Relaxed structures from a DFT study of interstitial O near the interface of amorphous SiO2 on amorphous InGaZnO4

They can include metastable forms and reference structures, such as a clean host or a free molecule. Learned potentials proposed many of the starting structures, and made any amorphous part.

A periodic cell (Ga20In20O151Si35Zn20), relaxed in r2SCAN:
246
Lattice="11 0 0 0 11 0 0 0 26.3236" pbc="T T T"
O 4.765 10.323 0.024
Si 9.333 10.085 0.111
O 7.639 9.985 0.18
O 9.799 0.554 0.438
O 6.756 1.888 0.402
O 1.547 7.506 0.49
Zn 8.862 2.147 0.588
O 4.692 3.732 0.592
Zn 0.42 5.819 0.572
Ga 6.288 0.161 0.738
O 2.128 2.474 0.695
In 5.361 5.8 0.761
O 2.127 10.45 0.799
O 9.512 6.066 0.958
O 6.608 7.481 1.092
O 9.996 9.037 1.187
Zn 2.863 3.81 1.926
In 8.57 7.594 1.865
Ga 0.94 8.712 1.909
O 0.92 4.703 2.148
In 1.864 0.992 2.194
O 8.985 3.239 2.173
O 3.448 5.631 2.182
O 6.061 10.772 2.5
Zn 4.614 9.39 2.703
O 4.82 5.721 2.823
O 2.743 8.508 2.842
Ga 10.616 3.6 2.88
O 0.029 7.464 3.091
O 0.735 10.248 3.132
O 6.008 2.804 3.161
O 0.4 2 3.306
O 3.509 10.955 3.339
O 3.104 2.55 3.439
Zn 7.865 2.414 3.453
O 8.177 8.519 3.683
Zn 0.877 5.864 3.831
Ga 5.732 4.436 3.909
Zn 3.657 7.123 3.897
Zn 7.404 10.255 3.883
In 5.033 1.194 4.031
O 7.116 5.63 3.997
O 8.558 0.799 4.24
Ga 2.242 9.872 4.169
O 5.184 8.295 4.318
O 10.386 4.513 4.534
In 10.635 0.601 4.668
In 9.995 8.138 4.777
O 2.438 6.113 4.946
Zn 6.861 7.404 4.926
Ga 2.557 2.21 5.173
O 6.203 10.917 5.307
O 1.739 0.56 5.402
In 8.465 4.936 5.447
O 4.785 4.56 5.477
O 7.273 3.172 5.577
O 2.635 9.001 5.71
O 10.555 9.825 5.757
O 4.243 1.863 5.923
O 8.632 6.973 5.915
Zn 5.083 9.343 6.014
O 0.21 6.995 6.131
O 10.097 1.864 6.314
O 1.886 3.551 6.301
Ga 3.171 4.978 6.302
In 7.91 1.237 6.359
Zn 10.895 3.647 6.359
Ga 1.896 7.528 6.549
Ga 5.654 3.526 6.794
O 6.242 7.94 6.978
O 9.481 4.771 7.342
In 2.007 10.487 7.263
O 3.031 6.388 7.459
Ga 10.015 6.646 7.532
O 8.167 10.517 7.509
O 6.137 1.838 7.625
Zn 10.039 9.834 7.632
O 4.253 10.146 7.584
Ga 4.51 0.969 7.68
O 6.62 4.923 7.691
O 4.019 3.903 7.923
Ga 7.539 8.833 7.925
O 2.75 1.26 8.224
O 1.592 8.622 8.198
Zn 10.359 1.656 8.348
O 9.238 8.14 8.338
Zn 5.694 6.614 8.406
O 8.493 2.222 8.466
Ga 2.401 3.034 8.457
O 0.323 10.996 8.459
Ga 7.978 4.028 8.638
O 0.563 3.249 8.752
O 0.375 6.166 8.802
Ga 6.84 1.457 9.42
In 2.299 6.959 9.421
O 4.362 7.626 9.508
O 6.847 9.076 9.631
O 5.046 0.709 9.694
Ga 10.784 4.677 9.667
In 4.769 9.607 9.764
O 6.631 3.292 9.942
Zn 4.846 4.099 9.871
O 8.952 4.905 9.96
Zn 0.928 9.642 9.982
O 3.132 3.038 10.255
O 6.283 6.096 10.448
O 3.487 5.555 10.598
O 2.847 10.117 10.743
O 7.681 0.688 10.869
In 8.376 9.617 10.922
O 10.321 10.329 10.854
In 3.141 1.125 10.971
O 1.391 8.006 11.1
Ga 7.929 5.845 11.244
O 0.541 4.971 11.333
Ga 4.78 6.729 11.339
O 9.766 2.522 11.419
Zn 2.365 4.265 11.544
O 8.964 7.304 11.676
Ga 10.573 0.9 11.819
In 7.736 2.655 11.826
O 1.271 1.605 11.96
O 4.762 8.503 12.046
O 5.704 2.51 12.357
In 0.143 6.908 12.354
Zn 10.57 3.837 12.614
O 7.609 4.64 12.604
In 2.693 8.938 12.732
O 7.582 9.473 12.847
O 3.599 1.105 13.054
O 4.571 5.721 13.09
O 9.922 0.063 13.403
O 2.188 6.867 13.397
Si 5.101 1.532 13.539
O 2.455 4.167 13.473
Ga 5.756 9.197 13.532
O 10.232 5.502 13.644
Zn 8.515 7.894 13.569
O 5.927 0.131 13.652
Zn 7.907 0.208 13.729
O 10.413 8.398 13.696
O 1.369 10.18 13.758
In 5.953 4.214 13.908
Si 3.115 5.625 13.904
In 1.894 2.022 13.987
O 8.21 2.104 14.016
O 10.853 2.69 14.145
Si 10.833 9.898 14.139
O 6.628 7.743 14.399
O 4.071 9.214 14.509
O 5.089 2.524 14.789
Si 9.461 2.554 14.977
Si 9.755 5.46 15.188
O 8.646 6.653 15.404
O 9.086 4.034 15.538
O 6.356 5.289 15.55
O 3.419 5.651 15.494
Si 6.991 6.726 15.623
O 10.363 10.037 15.702
O 2.101 2.019 15.967
O 0.033 5.704 16.13
Si 4.045 9.691 16.076
O 9.716 1.557 16.219
O 5.371 10.596 16.265
O 2.733 10.517 16.502
O 7.889 10.771 16.452
Si 9.495 0.014 16.648
Si 3.584 5.117 17.019
O 6.645 7.405 17.045
Si 2.462 1.004 17.135
O 4.386 3.739 17.069
O 4.214 8.459 17.096
Si 6.504 0.186 17.23
O 6.308 1.785 17.39
O 2.083 4.951 17.632
Si 0.572 5.524 17.631
Si 4.957 2.523 17.937
Si 5.253 7.499 17.874
O 3.782 1.412 18.005
O 4.446 6.111 17.974
O 1.257 0.935 18.213
O 9.911 10.765 18.18
O 0.566 7.01 18.283
O 10.575 4.563 18.481
O 6.462 10.526 18.708
Si 10.907 0.718 19.041
O 10.063 2.081 19.273
O 5.728 8.072 19.323
O 5.353 3.086 19.414
O 2.604 8.122 19.602
Si 10.325 3.591 19.748
Si 1.158 7.396 19.722
Si 5.876 9.6 19.888
O 4.358 9.97 20.338
O 3.107 4.004 20.399
O 0.26 0.049 20.461
O 0.169 8.413 20.499
O 1.348 6.043 20.576
O 0.637 3.532 20.677
Si 4.687 3.851 20.654
O 9.091 4.125 20.68
O 5.24 5.365 20.858
Si 3.334 8.841 20.865
Si 1.773 4.578 21.078
O 6.762 9.761 21.221
Si 0.609 9.743 21.329
O 2.183 9.61 21.7
O 4.04 7.668 21.753
O 4.93 3.021 22.021
Si 5.009 6.413 22.067
Si 8.805 3.982 22.266
O 6.48 6.966 22.396
O 7.509 3.07 22.534
O 1.94 4.693 22.675
O 10.836 9.831 22.724
Si 6.768 10.373 22.74
O 6.079 0.834 22.785
O 8.9 8.06 22.831
Si 6.086 2.426 22.974
O 10.139 3.428 22.987
O 8.545 5.431 23.012
O 8.341 10.623 23.092
Si 7.85 6.904 23.206
O 4.379 5.574 23.337
Si 9.439 9.489 23.411
O 6.087 9.386 23.799
Si 2.919 5.074 23.887
O 5.742 2.81 24.513
Si 10.57 3.446 24.554
O 2.334 6.371 24.681
O 0.75 2.365 24.768
O 2.973 3.728 24.809
O 7.57 6.949 24.81
O 2.813 9.117 25.045
O 9.7 9.427 24.997
O 2.998 0.937 25.09
O 10.899 4.942 25.143
O 9.15 3.164 25.322
Si 2.248 2.375 25.399
In 8.71 5.28 25.59
In 6.181 8.492 25.603
Si 2.737 7.6 25.665
Si 3.159 10.495 25.872
Si 5.966 3.187 26.071
O 4.312 7.318 26.073
O 6.874 4.55 26.205

A periodic cell (Ga20In20O151Si35Zn20, charge +1, net moment 1 μB), relaxed in r2SCAN:
246
Lattice="11 0 0 0 11 0 0 0 26.3236" pbc="T T T"
O 6.844 4.575 0.022
O 7.545 9.957 0.091
Si 9.227 10.082 0.086
O 6.676 1.913 0.414
O 9.656 0.539 0.489
O 1.487 7.49 0.495
Zn 8.799 2.174 0.627
O 4.605 3.767 0.564
Zn 0.408 5.755 0.585
Ga 6.242 0.172 0.701
O 2.157 2.492 0.716
O 2.007 10.419 0.749
In 5.348 5.812 0.909
O 9.48 6.04 0.942
O 9.884 9.033 1.185
O 6.491 7.61 1.286
O 3.638 8.506 1.849
Ga 0.717 8.731 1.812
Zn 3.005 3.853 1.971
In 8.581 7.506 1.951
In 1.949 0.966 2.162
O 9.05 3.228 2.219
O 1.056 4.706 2.182
O 6.197 10.728 2.475
Zn 5.513 8.886 2.593
O 4.359 5.379 2.706
O 2.719 8.17 2.753
Ga 10.721 3.547 2.869
O 10.929 7.426 3.047
O 0.81 10.111 3.148
O 6.008 2.75 3.181
O 3.529 10.838 3.223
O 0.445 1.914 3.272
O 3.14 2.501 3.426
Zn 7.872 2.452 3.499
O 8.155 8.516 3.709
Ga 5.617 4.435 3.782
O 7.074 5.575 3.918
Zn 0.814 5.868 3.9
In 5.043 1.066 3.966
Zn 3.855 6.852 3.986
Zn 7.518 10.302 3.955
O 8.604 0.839 4.309
O 5.248 8.089 4.344
Ga 2.295 10.001 4.254
O 10.434 4.455 4.517
In 10.675 0.615 4.705
In 10.005 8.164 4.783
O 2.434 6.077 4.937
Zn 6.908 7.303 5.042
Ga 2.637 2.212 5.179
O 6.169 10.803 5.274
O 1.815 0.537 5.405
O 4.802 4.57 5.443
In 8.487 4.875 5.362
O 7.326 3.13 5.583
O 2.748 8.941 5.631
O 10.653 9.818 5.755
O 4.323 1.845 5.888
O 8.674 6.9 5.851
Zn 5.077 9.278 6.011
O 0.236 6.969 6.066
O 1.913 3.531 6.279
Ga 3.201 4.948 6.33
In 7.993 1.263 6.434
O 10.179 1.836 6.365
Zn 10.931 3.632 6.41
Ga 1.929 7.508 6.5
Ga 5.684 3.501 6.738
O 6.276 7.918 6.996
O 9.487 4.744 7.293
In 2.055 10.458 7.302
O 3.081 6.398 7.432
O 8.242 10.468 7.434
Ga 10.045 6.596 7.488
O 6.171 1.817 7.625
Zn 10.106 9.783 7.641
O 4.262 10.129 7.586
Ga 4.542 0.953 7.665
O 6.625 4.903 7.663
O 4.033 3.887 7.896
Ga 7.569 8.831 7.94
O 1.581 8.586 8.113
O 2.775 1.266 8.17
O 9.265 8.093 8.272
Zn 10.393 1.63 8.417
Zn 5.698 6.6 8.416
O 8.522 2.215 8.477
Ga 2.421 3.024 8.468
O 0.363 10.965 8.488
Ga 7.985 4.028 8.622
O 0.579 3.244 8.748
O 0.415 6.122 8.739
Ga 6.819 1.477 9.446
In 2.303 6.973 9.394
O 4.361 7.646 9.503
O 6.879 9.115 9.632
O 5.037 0.716 9.691
Ga 10.794 4.678 9.665
In 4.789 9.615 9.802
O 6.641 3.309 9.934
Zn 4.857 4.112 9.864
O 8.96 4.941 9.919
Zn 0.924 9.686 10.041
O 3.144 3.041 10.251
O 6.277 6.109 10.429
O 3.49 5.563 10.572
O 2.843 10.137 10.748
O 7.665 0.71 10.881
O 10.304 10.385 10.863
In 3.148 1.141 11.006
In 8.368 9.656 10.976
O 1.378 8.021 11.064
Ga 7.93 5.861 11.223
O 0.54 4.998 11.324
Ga 4.773 6.742 11.334
O 9.76 2.556 11.412
Zn 2.366 4.282 11.532
O 8.949 7.33 11.668
Ga 10.567 0.942 11.853
In 7.73 2.662 11.851
O 1.27 1.639 11.966
O 4.766 8.528 12.036
O 5.685 2.527 12.346
In 0.133 6.937 12.347
Zn 10.559 3.875 12.613
O 7.6 4.662 12.586
In 2.691 8.957 12.743
O 7.581 9.494 12.892
O 3.587 1.125 13.078
O 4.56 5.745 13.077
O 9.906 0.088 13.417
O 2.181 6.892 13.376
Si 5.095 1.557 13.544
O 2.446 4.194 13.46
Ga 5.745 9.216 13.546
O 10.219 5.535 13.639
Zn 8.502 7.894 13.58
O 5.917 0.154 13.65
O 10.4 8.421 13.686
O 1.353 10.197 13.745
Zn 7.892 0.216 13.821
In 5.948 4.243 13.905
Si 3.105 5.649 13.898
In 1.887 2.065 14.001
O 8.197 2.127 14.018
O 10.838 2.715 14.133
Si 10.82 9.917 14.143
O 6.594 7.747 14.395
O 4.052 9.235 14.507
O 5.091 2.556 14.787
Si 9.45 2.583 14.976
Si 9.74 5.488 15.185
O 8.626 6.681 15.395
O 9.071 4.062 15.529
O 3.402 5.674 15.486
O 6.346 5.302 15.555
Si 6.969 6.745 15.628
O 10.348 10.055 15.705
O 2.072 2.053 15.979
O 0.015 5.726 16.128
Si 4.02 9.72 16.076
O 9.709 1.581 16.213
O 5.348 10.625 16.249
O 7.868 10.809 16.417
O 2.707 10.547 16.497
Si 9.477 0.04 16.643
Si 3.562 5.138 17.015
O 6.623 7.429 17.046
Si 2.43 1.03 17.144
O 4.364 3.761 17.066
O 4.194 8.492 17.097
Si 6.481 0.212 17.216
O 6.282 1.808 17.386
O 2.06 4.966 17.624
Si 0.55 5.542 17.631
Si 4.931 2.545 17.936
Si 5.229 7.525 17.875
O 3.754 1.435 18.009
O 4.42 6.138 17.967
O 1.219 0.96 18.217
O 9.868 10.8 18.181
O 0.55 7.03 18.276
O 10.547 4.589 18.485
O 6.442 10.54 18.689
Si 10.866 0.75 19.047
O 10.017 2.112 19.287
O 5.704 8.097 19.326
O 5.331 3.104 19.414
O 2.583 8.144 19.6
Si 1.141 7.412 19.715
Si 10.292 3.623 19.756
Si 5.849 9.63 19.879
O 4.331 9.998 20.334
O 3.08 3.999 20.414
O 0.215 0.067 20.462
O 0.144 8.423 20.491
O 1.338 6.056 20.565
O 0.608 3.544 20.677
Si 4.662 3.863 20.655
O 9.084 4.187 20.716
O 5.198 5.385 20.853
Si 3.307 8.869 20.863
Si 1.744 4.588 21.075
O 6.734 9.818 21.213
Si 0.573 9.756 21.319
O 2.149 9.633 21.696
O 4.014 7.698 21.756
O 4.923 3.037 22.023
Si 4.959 6.424 22.065
Si 8.789 3.997 22.294
O 6.439 6.946 22.424
O 7.503 3.064 22.523
O 1.882 4.704 22.676
O 10.788 9.82 22.711
Si 6.72 10.387 22.746
O 6.05 0.857 22.863
O 8.853 8.038 22.894
Si 6.073 2.455 22.985
O 10.118 3.433 23.016
O 8.49 5.416 23.122
O 8.292 10.609 23.125
O 4.319 5.583 23.327
Si 7.783 6.904 23.266
Si 9.404 9.485 23.419
O 6.015 9.367 23.758
Si 2.875 5.053 23.881
O 5.757 2.919 24.515
Si 10.529 3.413 24.586
O 2.278 6.322 24.721
O 0.696 2.329 24.834
O 2.931 3.688 24.776
O 7.473 6.957 24.879
O 9.699 9.442 25.003
O 2.951 0.911 25.102
O 2.816 9.064 25.055
O 10.863 4.902 25.19
O 9.088 3.145 25.332
Si 2.216 2.357 25.416
In 8.662 5.254 25.573
In 6.065 8.498 25.572
Si 2.702 7.558 25.68
Si 3.108 10.463 25.871
Si 5.913 3.229 26.09
O 4.294 7.204 26.051
O 4.729 10.326 26.312

A periodic cell (Ga20In20O151Si35Zn20, charge +2), relaxed in HSE06:
246
Lattice="11 0 0 0 11 0 0 0 26.3236" pbc="T T T"
O 6.829 4.567 0.003
O 7.538 9.946 0.117
Si 9.219 10.072 0.082
O 6.675 1.899 0.41
O 9.668 0.506 0.545
O 4.604 3.732 0.529
O 1.51 7.494 0.535
Zn 8.798 2.149 0.596
Zn 0.425 5.719 0.569
Ga 6.22 0.161 0.689
O 2.111 2.458 0.656
O 2.008 10.417 0.684
In 5.33 5.774 0.891
O 9.487 5.998 0.95
O 9.879 8.981 1.132
O 6.512 7.558 1.282
Ga 0.699 8.724 1.779
Zn 3.057 3.706 1.923
In 8.6 7.485 1.917
In 1.704 0.931 2.044
O 9.034 3.184 2.212
O 1.063 4.67 2.18
O 3.653 9.326 2.44
O 6.141 10.721 2.465
O 4.343 5.306 2.68
Zn 5.772 8.775 2.673
Ga 10.678 3.581 2.862
O 2.697 8.394 2.882
O 0.686 10.201 3.014
O 10.965 7.455 3.066
O 5.975 2.734 3.203
O 3.399 10.506 3.192
O 0.424 1.966 3.31
O 3.152 2.152 3.305
Zn 7.84 2.45 3.494
O 8.123 8.52 3.65
Ga 5.614 4.427 3.797
Zn 3.754 6.86 3.833
In 5.026 1.015 3.91
O 7.078 5.528 3.932
Zn 0.82 5.851 3.885
Zn 7.497 10.297 4.065
O 5.231 7.962 4.33
Ga 1.917 9.835 4.345
O 8.553 0.852 4.359
O 10.399 4.486 4.497
In 10.615 0.66 4.705
In 9.935 8.105 4.773
O 2.423 6.101 4.929
Ga 2.616 2.131 5.116
Zn 6.84 7.213 5.102
O 5.986 10.678 5.186
O 1.791 0.478 5.35
O 4.789 4.534 5.445
In 8.491 4.867 5.378
O 7.325 3.137 5.608
O 10.827 9.756 5.572
O 2.7 8.923 5.688
O 4.306 1.79 5.808
O 8.628 6.893 5.836
Zn 4.963 9.183 5.986
O 1.908 3.523 6.087
O 0.196 6.973 6.085
Ga 3.175 4.919 6.293
O 10.201 1.855 6.366
Zn 10.963 3.654 6.405
In 8.053 1.344 6.506
Ga 1.899 7.466 6.533
Ga 5.688 3.515 6.756
O 6.258 7.911 7.011
O 8.313 10.371 7.069
O 9.495 4.75 7.288
In 2.074 10.424 7.324
O 3.003 6.32 7.45
Ga 10.052 6.585 7.528
Zn 10.161 9.742 7.496
Ga 4.529 0.934 7.571
O 6.155 1.796 7.617
O 4.254 10.113 7.591
O 6.627 4.891 7.684
O 4.007 3.84 7.874
Ga 7.583 8.873 7.86
O 2.765 1.268 8.054
O 1.578 8.565 8.146
O 9.267 8.117 8.214
Zn 10.426 1.627 8.435
O 0.34 10.93 8.426
O 8.53 2.206 8.477
Ga 2.448 2.979 8.525
Zn 5.76 6.622 8.469
Ga 7.982 4.011 8.643
O 0.611 3.257 8.708
O 0.404 6.128 8.777
In 2.316 6.959 9.417
Ga 6.704 1.498 9.491
O 4.367 7.646 9.513
O 6.91 9.273 9.53
O 4.975 0.716 9.692
Ga 10.814 4.665 9.681
In 4.773 9.617 9.773
O 6.622 3.322 9.929
Zn 4.835 4.093 9.862
O 8.978 4.904 9.923
Zn 0.911 9.652 10.058
O 3.144 2.991 10.278
O 6.336 6.185 10.441
O 3.54 5.539 10.566
O 2.845 10.13 10.753
O 10.307 10.42 10.849
O 7.651 0.75 10.85
In 8.358 9.736 10.954
In 3.177 1.111 11.097
O 1.395 7.989 11.084
Ga 7.97 5.848 11.234
O 0.57 4.97 11.329
Ga 4.804 6.737 11.349
O 9.795 2.524 11.436
Zn 2.398 4.283 11.548
O 9.003 7.291 11.677
Ga 10.61 0.925 11.914
In 7.771 2.636 11.88
O 1.31 1.616 12.028
O 4.774 8.517 12.049
O 5.726 2.488 12.339
In 0.147 6.919 12.368
Zn 10.592 3.853 12.633
O 7.607 4.632 12.566
In 2.713 8.917 12.771
O 7.591 9.496 12.845
O 3.63 1.141 13.137
O 4.59 5.732 13.077
O 9.933 0.043 13.441
O 2.215 6.867 13.377
O 2.491 4.183 13.471
Si 5.154 1.554 13.565
O 10.246 5.51 13.648
Zn 8.524 7.903 13.555
Ga 5.765 9.212 13.551
O 5.956 0.143 13.681
O 10.419 8.391 13.713
O 1.373 10.14 13.756
Zn 7.924 0.18 13.897
In 5.992 4.253 13.914
Si 3.143 5.638 13.91
In 1.931 2.092 14.049
O 8.251 2.101 14.018
O 10.874 2.693 14.15
Si 10.848 9.879 14.175
O 6.66 7.78 14.414
O 4.085 9.232 14.517
O 5.182 2.57 14.787
Si 9.487 2.566 14.99
Si 9.768 5.472 15.196
O 8.665 6.665 15.404
O 9.1 4.044 15.531
O 6.372 5.331 15.539
O 3.438 5.659 15.491
Si 7.018 6.758 15.638
O 10.367 10.035 15.731
O 2.102 2.027 16.012
O 0.046 5.706 16.13
Si 4.054 9.708 16.09
O 9.743 1.564 16.221
O 5.376 10.618 16.27
O 7.891 10.819 16.423
O 2.742 10.529 16.519
Si 9.504 0.03 16.665
Si 3.592 5.132 17.024
O 4.375 3.744 17.074
O 6.667 7.426 17.058
O 4.235 8.47 17.09
Si 6.505 0.209 17.237
Si 2.457 1.004 17.174
O 6.295 1.799 17.418
O 2.09 4.986 17.63
Si 0.577 5.549 17.634
Si 5.269 7.511 17.875
O 3.774 1.422 18.035
Si 4.941 2.537 17.956
O 4.465 6.123 17.963
O 1.244 0.927 18.238
O 9.883 10.805 18.203
O 0.563 7.041 18.265
O 10.578 4.599 18.491
O 6.478 10.525 18.699
Si 10.886 0.752 19.065
O 10.054 2.124 19.287
O 5.728 8.086 19.326
O 5.322 3.111 19.429
O 2.592 8.15 19.594
Si 1.146 7.429 19.703
Si 10.307 3.636 19.758
Si 5.868 9.615 19.877
O 4.352 9.986 20.327
O 3.076 4.023 20.447
O 0.22 0.085 20.489
O 0.155 8.445 20.473
O 1.334 6.078 20.558
O 0.603 3.575 20.704
Si 4.656 3.866 20.668
O 9.08 4.194 20.697
O 5.21 5.378 20.877
Si 3.318 8.869 20.853
Si 1.738 4.622 21.085
O 6.742 9.793 21.216
Si 0.591 9.763 21.316
O 2.165 9.638 21.687
O 4.017 7.697 21.751
O 4.91 3.029 22.03
Si 4.961 6.43 22.069
Si 8.774 4.006 22.269
O 6.433 6.956 22.446
O 7.492 3.074 22.5
O 1.869 4.772 22.686
O 10.812 9.798 22.715
Si 6.74 10.385 22.732
O 6.065 0.849 22.839
O 8.857 8.037 22.907
Si 6.077 2.443 22.961
O 10.095 3.439 22.999
O 8.48 5.417 23.116
O 8.313 10.616 23.086
O 4.319 5.603 23.344
Si 7.785 6.906 23.266
Si 9.414 9.491 23.398
O 6.055 9.382 23.776
Si 2.883 5.053 23.883
O 5.775 2.89 24.5
Si 10.515 3.418 24.556
O 2.93 3.663 24.736
O 0.676 2.325 24.785
O 2.327 6.282 24.808
O 7.478 6.951 24.884
O 2.928 0.899 25.034
O 2.818 9.041 25.036
O 9.685 9.481 24.987
O 10.85 4.899 25.173
O 9.091 3.148 25.328
Si 2.197 2.34 25.351
In 8.659 5.246 25.565
In 6.075 8.493 25.566
Si 2.71 7.561 25.712
Si 3.11 10.465 25.808
Si 5.922 3.207 26.064
O 4.276 7.288 26.206
O 4.719 10.345 26.263

A periodic cell (Ga20In20O151Si35Zn20, charge +1, net moment 1 μB), relaxed in HSE06:
246
Lattice="11 0 0 0 11 0 0 0 26.3236" pbc="T T T"
O 6.84 4.569 0.01
O 7.541 9.939 0.087
Si 9.221 10.071 0.062
O 6.666 1.904 0.414
O 9.644 0.526 0.45
O 4.609 3.764 0.546
O 1.495 7.493 0.494
Zn 8.799 2.165 0.603
Zn 0.393 5.76 0.581
Ga 6.236 0.158 0.692
O 2.168 2.47 0.703
O 2.026 10.425 0.739
In 5.343 5.798 0.892
O 9.461 6.05 0.931
O 9.887 9.031 1.163
O 6.494 7.587 1.263
Ga 0.715 8.724 1.805
In 8.574 7.527 1.914
O 3.647 8.496 1.852
Zn 3.006 3.829 1.964
In 1.949 0.953 2.155
O 9.055 3.197 2.213
O 1.04 4.687 2.171
O 6.189 10.706 2.461
Zn 5.537 8.853 2.592
O 4.381 5.358 2.696
O 2.749 8.152 2.731
Ga 10.72 3.524 2.864
O 10.94 7.421 3.037
O 0.821 10.095 3.128
O 5.996 2.721 3.212
O 3.502 10.85 3.242
O 0.429 1.882 3.252
O 3.113 2.495 3.426
Zn 7.865 2.441 3.489
O 8.162 8.511 3.678
Ga 5.613 4.412 3.795
O 7.069 5.537 3.94
Zn 0.819 5.851 3.883
In 5.036 1.036 3.969
Zn 3.856 6.825 3.978
Zn 7.516 10.3 3.956
O 8.591 0.841 4.329
O 5.254 8.058 4.34
Ga 2.272 10.009 4.267
O 10.432 4.437 4.507
In 10.661 0.62 4.704
In 10.002 8.144 4.757
O 2.431 6.068 4.938
Zn 6.912 7.282 5.034
Ga 2.631 2.193 5.177
O 6.146 10.774 5.255
O 1.788 0.529 5.417
In 8.502 4.869 5.354
O 4.791 4.548 5.452
O 7.334 3.141 5.605
O 2.736 8.94 5.63
O 10.622 9.811 5.704
O 8.682 6.889 5.82
O 4.309 1.812 5.873
Zn 5.074 9.26 6.008
O 0.234 6.986 6.064
O 1.913 3.519 6.267
Ga 3.188 4.935 6.331
In 8.006 1.288 6.446
O 10.179 1.835 6.364
Zn 10.934 3.63 6.41
Ga 1.928 7.505 6.5
Ga 5.693 3.515 6.75
O 6.291 7.925 7.006
O 9.489 4.756 7.287
In 2.057 10.452 7.311
O 3.054 6.379 7.435
O 8.243 10.483 7.41
Ga 10.05 6.601 7.479
Ga 4.535 0.951 7.641
O 6.158 1.822 7.619
Zn 10.104 9.786 7.593
O 4.258 10.127 7.585
O 6.617 4.901 7.688
O 4.02 3.867 7.897
Ga 7.575 8.856 7.934
O 2.771 1.258 8.148
O 1.6 8.585 8.114
O 9.262 8.1 8.239
Zn 10.395 1.627 8.419
Zn 5.733 6.622 8.441
O 8.514 2.222 8.472
Ga 2.418 3.003 8.476
O 0.354 10.946 8.48
Ga 7.984 4.026 8.627
O 0.581 3.248 8.746
O 0.412 6.135 8.745
Ga 6.788 1.494 9.444
In 2.31 6.977 9.393
O 4.361 7.654 9.513
O 6.882 9.151 9.622
O 5.024 0.713 9.684
Ga 10.801 4.687 9.66
Zn 4.839 4.09 9.849
In 4.776 9.622 9.777
O 6.634 3.314 9.938
O 8.968 4.919 9.922
Zn 0.915 9.677 10.057
O 3.129 3.015 10.259
O 6.305 6.149 10.439
O 3.51 5.559 10.561
O 2.853 10.137 10.759
O 7.656 0.734 10.86
O 10.295 10.393 10.876
In 3.156 1.13 11.042
In 8.349 9.713 10.968
O 1.385 8.004 11.072
Ga 7.947 5.849 11.226
O 0.543 4.989 11.322
Ga 4.785 6.739 11.333
O 9.772 2.526 11.445
Zn 2.374 4.294 11.526
O 8.979 7.292 11.684
Ga 10.586 0.924 11.9
In 7.747 2.65 11.855
O 1.288 1.609 12.008
O 4.76 8.509 12.057
O 5.715 2.509 12.35
In 0.133 6.926 12.353
Zn 10.571 3.861 12.622
O 7.603 4.641 12.574
In 2.702 8.925 12.754
O 7.581 9.495 12.87
O 3.611 1.148 13.096
O 4.571 5.728 13.074
O 9.925 0.054 13.447
O 2.198 6.873 13.374
O 2.465 4.187 13.456
Ga 5.753 9.208 13.549
Si 5.126 1.556 13.553
Zn 8.511 7.894 13.563
O 5.93 0.146 13.667
O 10.242 5.516 13.652
O 10.406 8.394 13.706
O 1.364 10.139 13.757
Zn 7.905 0.197 13.859
In 5.969 4.244 13.9
Si 3.123 5.638 13.898
In 1.916 2.089 14.02
O 8.232 2.107 14.019
O 10.862 2.7 14.145
Si 10.837 9.882 14.167
O 6.637 7.767 14.415
O 4.073 9.232 14.517
O 5.137 2.564 14.783
Si 9.475 2.563 14.982
Si 9.758 5.469 15.193
O 8.648 6.657 15.404
O 9.094 4.04 15.534
O 6.359 5.313 15.534
O 3.414 5.654 15.484
Si 7 6.741 15.633
O 10.358 10.028 15.726
O 2.091 2.015 15.987
O 0.028 5.709 16.139
Si 4.045 9.708 16.086
O 9.732 1.559 16.214
O 5.366 10.619 16.266
O 7.882 10.81 16.433
O 2.732 10.524 16.52
Si 9.494 0.025 16.656
Si 3.576 5.131 17.016
O 4.368 3.749 17.073
O 6.655 7.407 17.057
O 4.23 8.474 17.092
Si 6.495 0.208 17.232
Si 2.447 1.005 17.157
O 6.287 1.8 17.406
O 2.077 4.974 17.626
Si 0.563 5.534 17.638
Si 4.934 2.536 17.946
Si 5.258 7.509 17.874
O 3.763 1.425 18.02
O 4.443 6.127 17.958
O 1.236 0.933 18.227
O 9.883 10.79 18.192
O 0.551 7.02 18.282
O 10.568 4.576 18.491
O 6.458 10.532 18.698
Si 10.884 0.735 19.056
O 10.044 2.1 19.289
O 5.724 8.087 19.321
O 5.324 3.099 19.421
O 2.583 8.135 19.599
Si 1.144 7.402 19.718
Si 10.304 3.611 19.758
Si 5.859 9.616 19.877
O 4.34 9.977 20.327
O 3.08 3.986 20.445
O 0.227 0.054 20.471
O 0.153 8.413 20.494
O 1.346 6.047 20.562
O 0.609 3.542 20.689
Si 4.662 3.849 20.666
O 9.086 4.166 20.706
O 5.199 5.369 20.859
Si 3.313 8.855 20.858
Si 1.742 4.585 21.087
O 6.737 9.806 21.21
Si 0.586 9.743 21.321
O 4.018 7.684 21.747
O 2.16 9.621 21.693
O 4.934 3.018 22.025
Si 4.956 6.411 22.064
Si 8.79 3.987 22.283
O 6.432 6.932 22.428
O 7.51 3.052 22.517
O 1.866 4.719 22.684
O 10.802 9.797 22.713
Si 6.737 10.378 22.738
O 6.068 0.845 22.86
O 8.852 8.025 22.873
Si 6.087 2.44 22.982
O 10.116 3.429 23.011
O 8.489 5.408 23.096
O 8.31 10.597 23.098
Si 7.786 6.89 23.249
O 4.306 5.576 23.321
Si 9.408 9.466 23.4
O 6.044 9.361 23.757
Si 2.868 5.048 23.884
O 5.771 2.902 24.51
Si 10.524 3.424 24.578
O 2.285 6.311 24.738
O 0.687 2.341 24.838
O 2.925 3.677 24.764
O 7.483 6.944 24.86
O 9.682 9.418 24.986
O 2.935 0.902 25.076
O 2.818 9.057 25.05
O 10.845 4.912 25.18
O 9.087 3.159 25.325
Si 2.211 2.347 25.405
In 8.656 5.254 25.569
In 6.07 8.483 25.556
Si 2.71 7.556 25.68
Si 3.111 10.462 25.854
O 4.302 7.201 26.042
Si 5.916 3.221 26.081
O 4.731 10.331 26.283
